Relaxed structures from a DFT study of Sn on Ga's site next to a vacancy of O in InGaZnO4 (P2/m)

They can include metastable forms and reference structures, such as a clean host or a free molecule. Learned potentials proposed many of the starting structures, and made any amorphous part.

A periodic cell (Ga23In24O95SnZn24, charge +1), relaxed in r2SCAN:
167
Lattice="-9.5138 3.2959 -8.5977 -2.0024 -9.8877 8.5977 -7.7605 6.5918 8.5977" pbc="T T T"
O -11.46 4.932 -5.414
O -8.626 3.298 -5.292
In -7.638 1.65 -4.281
In -10.5 -0.017 -4.217
In -10.501 3.311 -4.225
O -6.617 -0.005 -3.286
O -12.423 3.327 -3.242
O -9.55 -1.672 -3.148
O -9.537 1.649 -3.129
Zn -12.454 -0.018 -1.262
Zn -6.684 -0.012 -1.31
Zn -12.461 3.307 -1.267
Zn -6.69 3.294 -1.3
Zn -12.463 6.602 -1.315
Ga -9.562 -1.659 -1.204
Ga -9.548 1.638 -1.195
Ga -3.799 1.631 -1.227
Ga -9.562 4.954 -1.215
Ga -15.343 8.238 -1.23
O -10.483 -3.302 -1.008
O -10.471 -0.01 -1.027
O -10.471 3.296 -1.011
O -7.706 -1.65 -0.912
O -4.673 -0.089 -0.922
O -13.483 1.645 -0.933
O -7.688 1.631 -0.909
O -13.496 4.961 -0.909
O -9.558 -4.964 0.931
O -9.543 -1.653 0.933
O -9.536 1.63 0.916
O -3.795 1.638 0.924
O -9.545 4.95 0.928
O -15.353 4.96 0.91
O -15.334 8.234 0.919
O -12.549 -3.299 1.043
O -6.77 -3.299 1.034
O -12.547 -0.005 1.015
O -6.756 -0.011 1.039
O -1.068 -0.018 1.03
O -12.566 3.295 1.027
O -6.78 3.293 1.021
O -12.565 6.602 1.047
Ga -7.707 -4.948 1.232
Ga -13.467 -1.652 1.235
Ga -7.694 -1.651 1.234
Ga -13.473 1.638 1.211
Ga -7.685 1.644 1.229
Ga -13.495 4.954 1.189
Zn -10.598 -6.608 1.326
Zn -10.569 -3.305 1.311
Zn -4.807 -3.295 1.309
Sn -2.315 -1.649 1.267
Zn -10.571 -0.007 1.321
Zn -4.795 -0.011 1.311
Zn -10.57 3.289 1.259
Zn -16.362 6.606 1.334
O -13.506 4.941 3.128
O -7.699 -4.942 3.171
O -13.466 -1.642 3.176
O -7.702 -1.648 3.171
O -13.485 1.619 3.153
O -7.698 1.645 3.168
O -10.606 3.272 3.238
O -7.683 4.939 3.152
O -10.604 6.613 3.241
O -13.49 8.273 3.154
O -10.614 -3.293 3.292
O -4.823 -3.258 3.274
O -1.934 -1.65 3.321
O -10.626 0.006 3.3
O -4.821 -0.043 3.278
O -16.366 3.292 3.303
O -4.853 3.286 3.291
O -16.381 6.59 3.316
In -12.536 3.273 4.175
In -9.617 4.942 4.187
In -12.536 6.614 4.169
In -6.759 -6.591 4.319
In -9.632 -4.94 4.297
In -3.875 -4.949 4.3
In -12.516 -3.29 4.297
In -6.753 -3.296 4.289
In -15.397 -1.647 4.298
In -9.637 -1.646 4.305
In -12.52 0.001 4.322
In -6.754 -0.002 4.289
In -15.401 1.644 4.32
In -9.639 1.65 4.296
In -3.876 1.648 4.301
In -6.756 3.293 4.304
In -15.392 4.94 4.316
In -3.881 -1.65 4.425
O -8.659 -6.587 5.317
O -2.903 -6.604 5.312
O -14.417 -3.292 5.31
O -8.654 -3.294 5.305
O -14.421 0 5.321
O -8.66 0.008 5.302
O -14.379 3.294 5.316
O -8.681 3.317 5.288
O -11.597 4.942 5.253
O -5.829 -8.291 5.433
O -11.56 -4.925 5.445
O -5.802 -4.938 5.42
O -2.911 -3.331 5.353
O -11.568 -1.643 5.434
O -5.823 -1.65 5.435
O -17.331 1.642 5.439
O -5.808 1.638 5.42
O -11.585 1.7 5.434
Ga -11.604 4.941 7.073
Zn -2.941 -6.597 7.292
Zn -8.697 -3.292 7.286
Zn -14.463 0.004 7.3
Zn -8.703 0 7.284
Zn -14.455 3.297 7.292
Zn -8.717 3.298 7.267
Zn -8.712 6.583 7.272
Ga -5.809 -4.95 7.37
Ga -5.826 -1.651 7.386
Ga -11.566 -1.633 7.374
Ga -17.336 1.641 7.382
Ga -11.564 1.664 7.371
Ga -5.836 1.652 7.369
O -6.757 3.301 7.549
O -6.711 -6.61 7.558
O -12.489 -3.285 7.586
O -6.724 -3.307 7.567
O -18.266 -0.004 7.571
O -12.481 0.025 7.561
O -6.734 -0.001 7.563
O -9.834 4.94 7.622
O -3.958 -8.251 7.673
O -3.967 -4.964 7.688
O -9.712 -4.943 7.678
O -15.495 -1.644 7.677
O -9.716 -1.645 7.669
O -15.482 1.661 7.679
O -9.721 1.653 7.676
O -12.439 3.382 7.68
O -5.803 -4.947 9.528
O -11.552 -1.626 9.509
O -5.809 -1.647 9.513
O -11.557 1.654 9.53
O -8.79 -3.289 9.623
O -14.551 0.002 9.613
O -8.794 -0.002 9.638
O -8.831 3.309 9.632
Ga -3.944 -8.228 9.842
Ga -9.693 -4.942 9.806
Ga -15.484 -1.637 9.803
Ga -9.706 -1.65 9.829
Ga -9.704 1.631 9.843
Zn -6.816 -6.591 9.91
Zn -12.579 -3.28 9.856
Zn -6.82 -3.298 9.912
Zn -12.584 0 9.915
Zn -6.82 0.002 9.917
O -9.713 -1.653 11.774
O -9.704 1.655 11.785
O -6.859 -3.294 11.893
O -12.625 -0.004 11.896
In -8.761 -3.298 12.9
In -11.642 -1.655 12.902
In -8.761 -0.009 12.9
O -10.683 -3.327 13.892
O -7.815 -4.946 14.023
